Relaxed crystal structures

MgFeTi(PO4)3 (R3c), relaxed in r2SCAN+U:
{"group": "R3c", "cell": {"a": 8.553, "c": 20.486}, "sites": [["Mg", "6a", 0, 0, 0.0004], ["Fe", "6a", 0, 0, 0.1425], ["Ti", "6a", 0, 0, 0.3541], ["P", "18b", 0.0383, 0.3702, 0.4139], ["O", "18b", 0.0032, 0.1913, 0.8085], ["O", "18b", 0.0175, 0.1809, 0.4237], ["O", "18b", 0.1447, 0.463, 0.3535], ["O", "18b", 0.166, 0.4824, 0.7397]]}

BaMn2Fe4O11 (P63/mmc), relaxed in r2SCAN+U:
{"group": "P6_3/mmc", "cell": {"a": 5.813, "c": 13.094}, "sites": [["Ba", "2c", "1/3", "2/3", 0.25], ["Fe", "2d", "1/3", "2/3", 0.75], ["Mn", "4e", 0, 0, 0.1469], ["Fe", "6g", 0.5, 0, 0], ["O", "12k", 0.1656, 0.3312, 0.0838], ["O", "6h", 0.856, 0.712, 0.25], ["O", "4f", "1/3", "2/3", 0.5882]]}

Fe(SeO3)F (P21/c), relaxed in r2SCAN+U:
{"group": "P2_1/c", "cell": {"a": 5.009, "b": 5.191, "c": 12.386, "beta": 105.5}, "sites": [["Fe", "4e", 0.1179, 0.2456, 0.0727], ["Se", "4e", 0.3184, 0.1437, 0.335], ["O", "4e", 0.0897, 0.0774, 0.21], ["O", "4e", 0.1127, 0.0612, 0.4243], ["O", "4e", 0.4823, 0.1255, 0.6522], ["F", "4e", 0.2371, 0.5644, 0.5075]]}
